Relaxed structures from a DFT study of an O vacancy in amorphous Ga2O3

They can include metastable forms and reference structures, such as a clean host or a free molecule. Learned potentials proposed many of the starting structures, and made any amorphous part.

A periodic cell (Ga72O107, charge +2), relaxed in r2SCAN:
179
Lattice="12.7443 0 0 0 12.7443 0 0 0 12.7443" pbc="T T T"
O 1.091 12.306 0.083
Ga 7.725 12.074 0.155
O 3.452 11.064 0.278
O 9.781 7.734 0.643
Ga 1.679 10.627 0.588
O 8.878 10.57 0.556
O 4.396 3.71 0.665
Ga 8.013 7.184 0.696
O 6.126 11.255 0.692
Ga 11.846 12.576 0.696
O 7.72 5.41 0.799
O 5.096 6.321 0.938
Ga 8.601 3.795 1.017
O 1.646 5.178 0.972
O 10.446 1.024 1.239
Ga 5.977 4.626 1.199
O 12.741 7.474 1.224
Ga 5.894 9.488 1.157
Ga 1.92 1.082 1.278
O 7.872 0.406 1.627
O 0.136 1.262 1.641
O 7.02 3.083 1.61
O 11.6 10.912 1.581
Ga 4.514 11.812 1.635
Ga 2.961 4.109 1.743
O 7.008 8.238 1.843
Ga 11.037 7.479 1.885
O 10.084 3.77 2.033
Ga 11.482 2.373 2.137
Ga 1.506 6.691 2.14
O 3.069 7.701 2.061
O 5.039 0.7 2.2
Ga 9.743 10.447 2.192
O 1.476 9.97 2.295
Ga 6.655 1.542 2.529
O 2.569 2.503 2.456
O 4.676 10.148 2.506
Ga 4.59 6.587 2.748
O 2.661 12.692 2.657
Ga 9.301 0.73 2.783
O 10.75 9.002 2.965
Ga 3.095 9.307 2.985
O 5.762 5.086 3.054
O 3.149 5.347 3.123
Ga 12.505 10.133 3.091
O 12.243 3.756 3.297
O 10.742 6.451 3.307
Ga 3.854 1.52 3.405
O 8.081 10.063 3.458
O 9.915 11.837 3.515
Ga 10.628 4.673 3.562
O 10.669 1.617 3.795
Ga 7.039 8.556 3.805
O 0.944 6.543 3.938
O 0.034 11.739 3.924
O 7.85 1.292 3.963
O 5.335 7.791 3.957
O 5.486 2.308 4.064
O 8.345 7.276 4.239
Ga 1.634 12.658 4.281
Ga 10.071 7.983 4.543
Ga 11.533 0.184 4.56
Ga 5.666 4.07 4.573
O 2.99 9.015 4.734
Ga 0.254 2.958 4.752
Ga 2.288 5.485 4.835
O 12.659 9.24 4.806
Ga 8.91 10.985 4.871
O 0.374 1.174 4.982
O 9.509 4.546 5.041
O 3.053 1.292 5.073
O 1.878 3.7 5.09
Ga 0.117 7.366 5.399
O 2.594 11.558 5.383
Ga 6.861 0.884 5.455
Ga 8.184 5.876 5.486
O 9.966 9.622 5.466
Ga 4.531 8.21 5.68
O 6.745 4.874 5.813
O 3.38 6.658 5.76
O 11.074 7.028 5.837
O 6.392 9.328 5.787
O 5.418 12.389 5.757
O 4.331 4.174 5.895
O 7.916 12.048 5.955
Ga 2.01 9.894 6.082
O 10.907 12.021 6.099
O 12.022 3.597 6.225
Ga 11.647 10.183 6.226
Ga 3.086 2.849 6.295
Ga 3.707 0.011 6.398
Ga 10.2 3.643 6.535
O 1.062 5.78 6.536
Ga 6.479 11.026 6.566
O 1.094 8.226 6.798
O 6.939 1.97 6.932
O 8.493 7.089 6.875
O 5.639 7.156 6.896
O 0.541 10.771 7.04
O 9.801 1.968 7.124
Ga 5.156 5.372 7.154
O 3.511 9.226 7.156
Ga 7.104 8.264 7.328
O 4.062 1.651 7.375
Ga 0.501 4.293 7.434
Ga 2.452 6.884 7.376
Ga 10.7 0.33 7.602
Ga 10.228 6.981 7.619
O 11.187 9.012 7.68
O 1.996 3.248 7.823
O 9.776 4.933 7.81
O 8.154 9.955 7.854
O 2.883 11.967 7.966
O 12.469 0.724 8.116
Ga 8.205 1.541 8.228
O 5.687 10.917 8.238
Ga 5.484 2.312 8.291
O 3.59 5.656 8.272
Ga 1.003 12.016 8.316
Ga 0.05 8.215 8.377
O 5.828 4.14 8.467
O 11.907 6.564 8.476
Ga 3.899 10.464 8.466
O 9.238 0.099 8.739
Ga 9.803 9.729 8.847
O 12.481 3.877 9.101
O 1.853 7.288 9.132
O 6.648 8.366 9.211
O 6.449 1.058 9.268
O 9.571 7.787 9.275
O 10.987 11.188 9.291
Ga 8.965 4.476 9.394
Ga 12.501 1.98 9.497
Ga 7.078 10.195 9.487
O 8.298 2.795 9.61
Ga 2.527 3.05 9.621
O 0.417 9.259 9.792
Ga 11.82 5.486 9.923
O 7.646 5.622 9.947
Ga 3.063 6.023 10.044
O 4.221 2.639 10.133
Ga 7.95 7.412 10.088
O 3.552 9.648 10.087
O 1.418 1.699 10.208
Ga 6.017 4.73 10.224
O 0.991 11.79 10.153
O 10.965 1.669 10.433
O 8.791 10.218 10.432
Ga 5.54 0.086 10.493
Ga 2.056 8.668 10.511
Ga 9.987 12.581 10.496
O 10.322 4.729 10.633
O 3.808 12.245 10.646
O 2.072 4.544 10.701
Ga 12.206 10.704 10.658
O 4.842 6.018 10.772
O 6.143 11.086 10.83
Ga 2.14 0.214 11.198
Ga 7.562 2.088 11.299
O 8.398 0.285 11.437
O 12.663 6.328 11.375
O 2.733 7.22 11.54
Ga 4.448 10.513 11.497
Ga 10.713 3.111 11.574
O 6.323 3.565 11.589
O 11.23 9.189 11.603
O 11.277 11.99 11.745
O 7.903 8.056 11.806
O 5.959 1.108 12.002
Ga 4.601 2.449 12.015
Ga 9.4 9.299 11.994
Ga 0.815 4.804 12.109
O 1.181 9.335 12.14
O 9.02 2.915 12.243
Ga 4.445 7.166 12.215
Ga 12.55 8.044 12.174
O 12.279 3.537 12.395
O 5.035 8.898 12.38
O 2.947 1.447 12.497

A periodic cell (Ga72O107, charge +2), relaxed in HSE06:
179
Lattice="12.7443 0 0 0 12.7443 0 0 0 12.7443" pbc="T T T"
O 1.106 12.302 0.089
Ga 7.764 12.081 0.179
O 3.476 11.064 0.278
O 9.79 7.722 0.647
Ga 1.7 10.632 0.589
O 8.907 10.571 0.566
O 4.404 3.716 0.661
Ga 8.035 7.156 0.683
O 6.174 11.225 0.677
Ga 11.834 12.577 0.705
O 7.72 5.391 0.792
O 5.083 6.321 0.932
Ga 8.591 3.77 1.008
O 1.653 5.191 0.96
Ga 5.907 9.46 1.128
Ga 5.976 4.632 1.217
O 12.742 7.473 1.219
O 10.413 0.978 1.287
Ga 1.896 1.091 1.274
O 0.099 1.287 1.58
O 7.012 3.082 1.618
O 11.612 10.916 1.599
Ga 4.588 11.79 1.596
O 7.837 0.409 1.653
Ga 2.964 4.118 1.728
O 7.017 8.211 1.816
Ga 11.045 7.474 1.885
O 10.067 3.746 2.036
Ga 1.504 6.693 2.138
O 3.061 7.704 2.083
O 5.018 0.666 2.222
Ga 11.438 2.334 2.177
Ga 9.773 10.439 2.193
O 1.494 9.984 2.298
O 2.548 2.52 2.431
Ga 6.611 1.556 2.549
O 4.694 10.132 2.472
Ga 4.58 6.594 2.74
O 2.604 12.736 2.683
Ga 9.257 0.703 2.817
O 10.762 8.992 2.964
Ga 3.112 9.318 2.984
O 5.769 5.117 3.053
O 3.151 5.345 3.117
Ga 12.525 10.139 3.098
O 12.208 3.724 3.313
O 10.74 6.439 3.296
Ga 3.809 1.518 3.388
O 8.078 10.017 3.457
O 9.883 11.813 3.528
Ga 10.612 4.667 3.55
O 10.627 1.589 3.821
Ga 7.05 8.507 3.762
O 0.945 6.544 3.936
O 5.339 7.796 3.943
O 0.017 11.741 3.941
O 7.797 1.278 3.985
O 5.425 2.359 3.986
O 8.355 7.255 4.245
Ga 1.612 12.669 4.294
Ga 10.076 7.974 4.538
Ga 11.518 0.177 4.579
Ga 5.651 4.085 4.557
O 3.03 9.068 4.737
Ga 0.257 2.969 4.763
Ga 2.294 5.493 4.829
O 12.665 9.243 4.805
Ga 8.889 10.932 4.864
O 0.354 1.185 4.969
O 9.519 4.545 5.045
O 3.052 1.312 5.085
O 1.872 3.715 5.1
Ga 0.127 7.371 5.399
O 2.573 11.586 5.405
Ga 6.887 0.831 5.499
Ga 8.186 5.86 5.495
O 9.979 9.611 5.462
O 3.363 6.692 5.741
Ga 4.545 8.218 5.675
O 6.749 4.853 5.8
O 11.085 7.039 5.833
O 6.369 9.312 5.814
O 5.417 12.384 5.78
O 4.323 4.198 5.883
O 7.909 11.995 5.955
Ga 2.024 9.907 6.091
O 10.921 12.019 6.12
O 12.034 3.599 6.24
Ga 11.656 10.181 6.229
Ga 3.097 2.861 6.294
Ga 3.704 0.029 6.4
Ga 10.217 3.651 6.537
O 1.068 5.791 6.54
Ga 6.46 11.001 6.578
O 1.091 8.236 6.796
O 5.643 7.136 6.881
O 8.495 7.084 6.87
O 6.944 1.928 6.959
O 9.813 1.977 7.122
O 0.548 10.765 7.057
Ga 5.159 5.363 7.153
O 3.51 9.231 7.162
Ga 7.1 8.249 7.327
O 4.079 1.664 7.371
Ga 0.521 4.301 7.433
Ga 2.457 6.902 7.365
Ga 10.71 0.343 7.604
Ga 10.235 6.989 7.611
O 11.188 9.025 7.685
O 2.012 3.258 7.825
O 9.781 4.94 7.8
O 8.145 9.943 7.864
O 2.885 11.976 7.969
O 12.472 0.724 8.132
Ga 8.229 1.558 8.238
O 5.68 10.914 8.247
Ga 5.484 2.303 8.322
O 3.596 5.678 8.257
Ga 1.009 12.019 8.323
Ga 0.05 8.226 8.376
O 5.82 4.133 8.466
O 11.905 6.579 8.478
Ga 3.894 10.471 8.465
O 9.259 0.122 8.748
Ga 9.792 9.727 8.852
O 12.494 3.889 9.096
O 1.863 7.304 9.12
O 6.648 8.352 9.205
O 6.463 1.084 9.324
O 9.572 7.787 9.262
O 10.962 11.182 9.322
Ga 8.967 4.494 9.381
Ga 12.509 1.994 9.502
Ga 7.067 10.178 9.489
O 8.314 2.813 9.603
Ga 2.529 3.053 9.624
O 0.399 9.239 9.819
Ga 11.83 5.495 9.919
O 7.646 5.629 9.933
Ga 3.072 6.032 10.024
O 4.216 2.635 10.134
Ga 7.959 7.416 10.081
O 3.533 9.662 10.081
O 1.423 1.699 10.201
Ga 6.026 4.731 10.218
O 0.986 11.788 10.155
O 10.972 1.685 10.429
O 8.768 10.18 10.436
Ga 5.538 0.083 10.517
Ga 2.053 8.666 10.509
Ga 10.005 12.611 10.505
O 10.322 4.748 10.612
O 2.083 4.558 10.685
Ga 12.198 10.709 10.662
O 3.804 12.252 10.656
O 4.845 6.01 10.761
O 6.122 11.077 10.817
Ga 2.138 0.22 11.204
Ga 7.554 2.082 11.278
O 8.406 0.283 11.447
O 12.672 6.347 11.363
O 2.749 7.222 11.52
Ga 4.44 10.505 11.483
Ga 10.71 3.139 11.553
O 6.326 3.551 11.563
O 11.233 9.205 11.63
O 11.289 12.011 11.75
O 7.925 8.032 11.804
O 5.95 1.109 12.017
Ga 4.598 2.448 12.015
Ga 9.401 9.294 11.998
Ga 0.83 4.829 12.092
O 9.025 2.91 12.23
Ga 4.453 7.156 12.197
Ga 12.558 8.058 12.172
O 1.202 9.329 12.152
O 12.289 3.571 12.322
O 5.037 8.889 12.36
O 2.936 1.459 12.498

A periodic cell (Ga72O107, charge +2), relaxed in r2SCAN:
179
Lattice="12.7443 0 0 0 12.7443 0 0 0 12.7443" pbc="T T T"
O 1.08 12.283 0.056
Ga 7.716 12.094 0.213
O 3.449 11.055 0.279
O 9.769 7.732 0.645
Ga 1.673 10.611 0.578
O 8.876 10.58 0.566
O 4.38 3.728 0.65
Ga 7.995 7.208 0.695
O 6.125 11.266 0.736
Ga 11.852 12.595 0.67
O 7.674 5.433 0.756
Ga 8.557 3.819 0.986
O 1.614 5.139 1.012
O 5.066 6.331 0.958
O 10.521 1.136 1.191
Ga 5.95 4.643 1.218
O 12.726 7.445 1.225
Ga 5.878 9.495 1.173
Ga 1.961 1.064 1.27
O 7.959 0.464 1.639
O 0.192 1.28 1.618
O 6.994 3.104 1.622
O 11.594 10.944 1.576
Ga 11.631 2.609 1.749
Ga 4.485 11.812 1.665
Ga 2.968 4.101 1.762
Ga 11.021 7.47 1.891
O 6.992 8.243 1.858
O 10.046 3.808 1.989
O 3.044 7.693 2.073
O 5.084 0.681 2.235
Ga 1.488 6.675 2.163
Ga 9.741 10.481 2.199
O 1.459 9.965 2.288
Ga 6.699 1.543 2.544
O 2.608 2.482 2.462
O 4.651 10.138 2.519
O 2.693 12.659 2.633
Ga 9.409 0.854 2.788
Ga 4.572 6.599 2.77
O 10.75 9.012 2.951
Ga 3.069 9.301 2.994
O 5.745 5.098 3.069
O 3.136 5.343 3.139
Ga 12.491 10.143 3.086
O 12.26 3.797 3.177
O 10.719 6.44 3.311
Ga 3.899 1.518 3.414
Ga 10.608 4.644 3.539
O 8.077 10.08 3.464
O 9.917 11.883 3.492
Ga 7.029 8.576 3.834
O 10.708 1.674 3.863
O 0.033 11.735 3.936
O 7.883 1.325 3.981
O 0.93 6.526 3.955
O 5.323 7.793 3.987
O 5.509 2.312 4.087
O 8.332 7.286 4.255
Ga 1.647 12.642 4.267
Ga 10.062 7.989 4.538
Ga 11.548 0.217 4.564
Ga 0.208 2.923 4.63
Ga 5.658 4.075 4.585
O 2.953 8.97 4.737
Ga 2.269 5.456 4.849
O 12.653 9.23 4.802
Ga 8.928 11.026 4.853
O 0.419 1.167 4.979
O 9.485 4.532 5.025
O 3.072 1.271 5.057
O 1.828 3.673 5.087
Ga 0.103 7.365 5.4
O 9.961 9.636 5.447
O 2.609 11.54 5.368
Ga 6.878 0.895 5.457
Ga 8.178 5.872 5.487
Ga 4.498 8.191 5.707
O 5.433 12.383 5.742
O 6.723 4.89 5.825
O 3.362 6.626 5.798
O 11.058 7.023 5.832
O 6.405 9.318 5.804
O 4.303 4.164 5.891
O 7.927 12.054 5.965
O 11.991 3.571 6.132
Ga 2.013 9.884 6.084
O 10.915 12.016 6.098
Ga 11.647 10.188 6.205
Ga 3.069 2.818 6.275
Ga 3.723 12.741 6.386
Ga 10.183 3.608 6.505
O 1.03 5.742 6.545
Ga 6.489 11.027 6.558
O 1.1 8.196 6.805
O 8.476 7.073 6.895
O 5.602 7.155 6.943
O 6.935 1.946 6.963
O 0.547 10.748 7.037
O 3.527 9.26 7.143
O 9.81 1.948 7.159
Ga 5.123 5.359 7.164
Ga 7.088 8.254 7.34
O 4.078 1.64 7.358
Ga 0.485 4.202 7.356
Ga 2.405 6.805 7.402
Ga 10.693 0.287 7.626
Ga 10.222 6.966 7.61
O 11.184 8.998 7.649
O 1.975 3.183 7.805
O 9.784 4.914 7.794
O 8.159 9.953 7.873
O 2.885 11.971 7.956
O 12.468 0.702 8.103
Ga 8.217 1.534 8.241
O 5.699 10.933 8.24
Ga 5.473 2.307 8.312
O 3.545 5.578 8.305
Ga 1.007 12.008 8.299
Ga 0.036 8.222 8.364
O 5.831 4.14 8.466
O 11.886 6.58 8.487
Ga 3.906 10.477 8.472
O 9.214 0.061 8.748
Ga 9.813 9.706 8.819
O 12.481 3.852 9.052
O 1.84 7.25 9.153
O 6.657 8.38 9.231
O 6.451 1.089 9.337
O 9.565 7.806 9.279
O 11.004 11.151 9.25
Ga 8.984 4.467 9.389
Ga 12.479 1.952 9.483
Ga 7.081 10.214 9.487
O 8.311 2.795 9.606
Ga 2.491 3.038 9.615
O 0.419 9.243 9.788
Ga 11.849 5.453 9.888
O 7.666 5.618 9.963
O 4.188 2.641 10.118
Ga 3.025 5.978 10.082
Ga 7.953 7.41 10.096
O 3.55 9.628 10.08
O 0.995 11.774 10.135
O 1.389 1.692 10.229
Ga 6.019 4.739 10.217
O 8.843 10.33 10.448
Ga 5.533 0.072 10.528
O 10.988 1.668 10.456
Ga 2.054 8.646 10.506
Ga 9.842 12.33 10.498
O 10.359 4.694 10.627
Ga 12.217 10.697 10.646
O 3.8 12.223 10.633
O 1.997 4.501 10.748
O 4.822 6.004 10.782
O 6.134 11.066 10.844
Ga 2.133 0.201 11.188
Ga 7.529 2.064 11.267
O 12.631 6.265 11.402
O 8.352 0.258 11.453
Ga 4.435 10.493 11.498
Ga 10.657 3.063 11.571
O 6.296 3.544 11.558
O 2.715 7.2 11.558
O 11.233 9.165 11.596
O 11.242 11.952 11.727
O 7.914 8.101 11.798
O 5.931 1.101 12.032
Ga 4.595 2.46 12.001
Ga 9.417 9.314 12.012
O 1.177 9.308 12.137
O 8.96 2.918 12.224
Ga 0.749 4.763 12.182
Ga 4.43 7.161 12.224
Ga 12.546 8.014 12.175
O 5.029 8.891 12.391
O 2.957 1.434 12.483
O 12.125 3.532 12.654

A periodic cell (Ga72O107, charge +2), relaxed in HSE06:
179
Lattice="12.7443 0 0 0 12.7443 0 0 0 12.7443" pbc="T T T"
O 1.1 12.296 0.089
Ga 7.759 12.076 0.178
O 3.471 11.058 0.278
O 9.784 7.716 0.647
Ga 1.695 10.626 0.59
O 8.901 10.565 0.565
O 4.398 3.711 0.66
Ga 8.029 7.15 0.683
O 6.169 11.219 0.677
Ga 11.828 12.571 0.705
O 7.714 5.385 0.791
O 5.077 6.316 0.932
Ga 8.584 3.764 1.006
O 1.647 5.186 0.961
Ga 5.902 9.454 1.128
Ga 5.97 4.626 1.217
O 12.736 7.468 1.22
O 10.408 0.972 1.289
Ga 1.891 1.086 1.274
O 0.094 1.283 1.579
O 7.005 3.076 1.616
O 11.606 10.91 1.6
Ga 4.583 11.783 1.596
O 7.832 0.406 1.65
Ga 2.958 4.113 1.728
O 7.012 8.205 1.816
Ga 11.039 7.469 1.885
O 10.059 3.739 2.037
Ga 1.497 6.688 2.138
O 3.055 7.698 2.083
O 5.011 0.66 2.222
Ga 11.432 2.327 2.179
Ga 9.766 10.434 2.194
O 1.488 9.979 2.298
O 2.543 2.515 2.432
Ga 6.606 1.55 2.548
O 4.689 10.125 2.472
Ga 4.573 6.588 2.74
O 2.598 12.731 2.684
Ga 9.251 0.698 2.817
O 10.756 8.987 2.964
Ga 3.106 9.312 2.985
O 5.763 5.111 3.053
O 3.146 5.339 3.117
Ga 12.519 10.134 3.099
O 12.202 3.718 3.313
O 10.735 6.433 3.296
Ga 3.804 1.512 3.389
O 8.072 10.012 3.457
O 9.877 11.808 3.528
Ga 10.606 4.661 3.55
O 10.621 1.584 3.821
Ga 7.044 8.503 3.764
O 0.939 6.539 3.936
O 5.333 7.791 3.943
O 0.011 11.735 3.942
O 7.791 1.272 3.984
O 5.419 2.354 3.986
O 8.349 7.251 4.246
Ga 1.606 12.664 4.296
Ga 10.07 7.97 4.539
Ga 11.511 0.172 4.579
Ga 5.645 4.08 4.557
O 3.024 9.062 4.738
Ga 0.251 2.963 4.763
Ga 2.288 5.488 4.829
O 12.658 9.238 4.806
Ga 8.882 10.928 4.864
O 0.347 1.179 4.97
O 9.513 4.54 5.045
O 3.046 1.306 5.086
O 1.867 3.709 5.101
Ga 0.121 7.366 5.4
O 2.567 11.58 5.406
Ga 6.881 0.825 5.498
Ga 8.18 5.855 5.494
O 9.972 9.606 5.462
O 3.356 6.687 5.74
Ga 4.539 8.212 5.675
O 6.744 4.847 5.8
O 11.078 7.034 5.833
O 6.365 9.307 5.812
O 5.412 12.378 5.78
O 4.318 4.192 5.884
O 7.903 11.99 5.955
Ga 2.018 9.901 6.092
O 10.915 12.014 6.12
O 12.029 3.595 6.239
Ga 11.65 10.176 6.229
Ga 3.092 2.855 6.295
Ga 3.699 0.022 6.401
Ga 10.211 3.646 6.537
O 1.063 5.785 6.54
Ga 6.455 10.995 6.578
O 1.085 8.23 6.797
O 5.637 7.131 6.88
O 8.489 7.077 6.871
O 6.937 1.922 6.96
O 9.806 1.972 7.12
O 0.542 10.76 7.057
Ga 5.154 5.358 7.153
O 3.504 9.225 7.162
Ga 7.095 8.244 7.327
O 4.072 1.658 7.373
Ga 0.515 4.295 7.433
Ga 2.451 6.897 7.365
Ga 10.704 0.34 7.603
Ga 10.229 6.984 7.612
O 11.182 9.02 7.686
O 2.006 3.253 7.826
O 9.775 4.935 7.8
O 8.138 9.937 7.863
O 2.879 11.97 7.969
O 12.466 0.719 8.132
Ga 8.223 1.553 8.237
O 5.674 10.909 8.247
Ga 5.48 2.297 8.32
O 3.591 5.673 8.257
Ga 1.003 12.014 8.323
Ga 0.044 8.221 8.377
O 5.814 4.127 8.466
O 11.899 6.574 8.479
Ga 3.889 10.465 8.466
O 9.254 0.117 8.747
Ga 9.785 9.722 8.853
O 12.489 3.884 9.096
O 1.858 7.298 9.12
O 6.641 8.346 9.205
O 6.458 1.08 9.325
O 9.565 7.782 9.262
O 10.956 11.176 9.323
Ga 8.961 4.489 9.38
Ga 12.504 1.989 9.502
Ga 7.06 10.172 9.489
O 8.31 2.807 9.602
Ga 2.524 3.048 9.625
O 0.392 9.232 9.821
Ga 11.824 5.49 9.919
O 7.639 5.623 9.929
Ga 3.067 6.027 10.024
O 4.211 2.631 10.136
Ga 7.952 7.41 10.08
O 3.526 9.656 10.082
O 1.418 1.692 10.199
Ga 6.02 4.724 10.217
O 0.979 11.782 10.155
O 10.967 1.68 10.429
O 8.761 10.174 10.435
Ga 5.532 0.078 10.517
Ga 2.047 8.661 10.509
Ga 10 12.606 10.504
O 10.315 4.744 10.612
O 2.079 4.553 10.684
Ga 12.192 10.703 10.663
O 3.798 12.247 10.656
O 4.841 6.005 10.76
O 6.116 11.072 10.816
Ga 2.132 0.214 11.204
Ga 7.548 2.075 11.276
O 8.401 0.277 11.446
O 12.666 6.343 11.363
O 2.744 7.216 11.52
Ga 4.434 10.5 11.483
Ga 10.704 3.134 11.552
O 6.322 3.545 11.563
O 11.226 9.2 11.631
O 7.919 8.026 11.804
O 11.283 12.006 11.75
O 5.945 1.103 12.017
Ga 4.593 2.442 12.015
Ga 9.394 9.288 11.997
Ga 0.826 4.825 12.091
O 9.02 2.902 12.231
Ga 4.448 7.15 12.197
Ga 12.551 8.053 12.172
O 1.197 9.323 12.153
O 12.287 3.565 12.315
O 5.031 8.883 12.36
O 2.93 1.453 12.499

A periodic cell (Ga72O107, charge +2), relaxed in r2SCAN:
179
Lattice="12.7443 0 0 0 12.7443 0 0 0 12.7443" pbc="T T T"
O 1.079 12.309 0.038
Ga 7.734 12.119 0.175
O 3.449 11.076 0.269
O 10.761 1.403 0.586
Ga 1.676 10.622 0.557
O 8.867 10.592 0.552
Ga 11.902 12.615 0.582
O 4.41 3.707 0.678
O 7.677 5.45 0.728
Ga 7.993 7.221 0.688
O 9.761 7.753 0.654
O 6.163 11.307 0.784
Ga 8.584 3.847 0.947
O 5.057 6.335 0.948
O 1.668 5.198 1.013
Ga 5.967 4.669 1.222
O 12.722 7.479 1.231
Ga 5.897 9.528 1.179
Ga 1.923 1.077 1.271
O 8.01 0.57 1.584
O 7.025 3.147 1.626
O 11.559 11.026 1.595
Ga 4.479 11.83 1.66
O 0.184 1.142 1.829
Ga 2.986 4.124 1.761
Ga 11.638 2.517 1.863
Ga 11.014 7.484 1.887
O 6.987 8.249 1.854
O 10.062 3.824 1.975
O 3.046 7.698 2.095
O 5.061 0.711 2.203
Ga 1.476 6.711 2.153
Ga 9.736 10.473 2.18
O 1.453 9.97 2.264
O 2.554 2.508 2.438
Ga 6.628 1.617 2.518
O 4.645 10.158 2.508
O 2.702 12.672 2.629
Ga 4.588 6.619 2.763
O 10.752 9.034 2.941
Ga 9.184 0.766 2.959
Ga 3.069 9.318 2.991
O 5.832 5.174 3.066
Ga 12.487 10.125 3.066
O 12.237 3.778 3.234
O 3.224 5.313 3.171
O 10.752 6.461 3.323
Ga 3.851 1.547 3.383
O 10.713 1.57 3.503
Ga 10.601 4.663 3.528
O 8.068 10.071 3.466
O 9.871 11.856 3.524
Ga 7.037 8.557 3.822
O 0.956 6.512 3.949
O 7.747 1.296 4.016
O 5.436 2.398 3.99
O 5.323 7.82 3.979
O 0.053 11.679 3.967
O 8.35 7.279 4.248
Ga 1.637 12.654 4.251
Ga 11.544 0.179 4.443
Ga 5.637 4.129 4.557
Ga 10.091 7.958 4.56
Ga 0.253 2.962 4.676
O 2.962 9.003 4.735
Ga 2.317 5.471 4.843
O 12.633 9.189 4.786
O 0.349 1.178 4.912
Ga 8.908 10.958 4.891
O 3.051 1.282 5.048
O 9.509 4.539 5.041
O 1.866 3.688 5.088
Ga 0.122 7.339 5.41
O 2.594 11.558 5.364
Ga 6.829 0.832 5.534
Ga 8.171 5.864 5.476
O 9.97 9.602 5.463
Ga 4.518 8.215 5.706
O 6.732 4.868 5.821
O 3.367 6.669 5.789
O 6.403 9.305 5.812
O 5.42 12.334 5.785
O 4.302 4.201 5.885
O 11.076 6.989 5.862
O 7.924 12.03 5.977
O 10.904 12.032 6.024
Ga 2.017 9.895 6.086
O 12.014 3.58 6.168
Ga 11.661 10.177 6.197
Ga 3.098 2.833 6.277
Ga 3.704 12.742 6.383
O 1.053 5.757 6.542
Ga 10.206 3.664 6.558
Ga 6.512 10.983 6.622
O 1.1 8.208 6.811
O 8.49 7.044 6.89
O 5.619 7.143 6.929
O 6.912 1.954 6.964
O 0.543 10.768 7.011
O 9.796 1.963 7.076
O 3.531 9.271 7.146
Ga 5.145 5.355 7.174
O 4.099 1.641 7.332
Ga 7.104 8.223 7.345
Ga 0.512 4.234 7.384
Ga 2.429 6.837 7.399
Ga 10.692 0.316 7.543
Ga 10.225 6.907 7.646
O 11.197 9.002 7.654
O 2.006 3.203 7.804
O 8.131 9.937 7.85
O 9.81 4.9 7.89
O 2.873 11.979 7.955
O 12.462 0.715 8.065
Ga 8.217 1.547 8.209
O 3.566 5.604 8.293
O 5.696 10.918 8.287
Ga 0.99 12.015 8.288
Ga 5.445 2.304 8.369
Ga 0.028 8.19 8.371
O 5.822 4.138 8.484
O 11.899 6.544 8.532
Ga 3.895 10.49 8.481
O 9.233 0.082 8.69
Ga 9.804 9.711 8.805
O 12.512 3.835 9.056
O 1.855 7.253 9.151
O 6.668 8.336 9.233
O 10.995 11.166 9.225
O 6.449 1.057 9.323
O 9.574 7.794 9.262
Ga 12.464 1.959 9.456
Ga 9.091 4.399 9.546
Ga 7.077 10.17 9.521
O 8.281 2.778 9.584
Ga 2.488 3.038 9.62
O 0.43 9.243 9.769
Ga 11.848 5.405 9.948
O 7.741 5.584 10.02
O 4.178 2.567 10.101
Ga 3.062 5.99 10.071
Ga 7.981 7.387 10.102
O 3.551 9.628 10.082
O 0.987 11.781 10.121
O 1.372 1.694 10.215
Ga 6.072 4.758 10.22
O 10.96 1.588 10.401
O 8.814 10.253 10.41
Ga 9.966 12.508 10.448
Ga 5.542 0.057 10.525
Ga 2.056 8.641 10.501
Ga 12.205 10.67 10.606
O 3.803 12.22 10.622
O 2.06 4.51 10.747
O 10.468 4.545 10.742
O 4.867 6.028 10.767
O 6.143 11.058 10.88
Ga 2.139 0.214 11.162
Ga 7.533 2.063 11.25
O 8.399 0.27 11.424
O 12.682 6.275 11.407
O 6.266 3.524 11.536
O 2.748 7.211 11.547
Ga 4.428 10.494 11.495
O 11.228 9.14 11.576
O 11.248 11.887 11.702
O 7.91 8.098 11.796
Ga 10.75 2.729 11.856
O 5.95 1.083 12.034
Ga 4.604 2.452 12.001
Ga 9.411 9.328 11.982
O 1.178 9.311 12.13
O 8.925 2.983 12.157
Ga 0.801 4.763 12.184
Ga 4.462 7.179 12.207
Ga 12.548 8.008 12.165
O 5.039 8.914 12.405
O 2.943 1.44 12.483
O 12.308 3.48 12.656
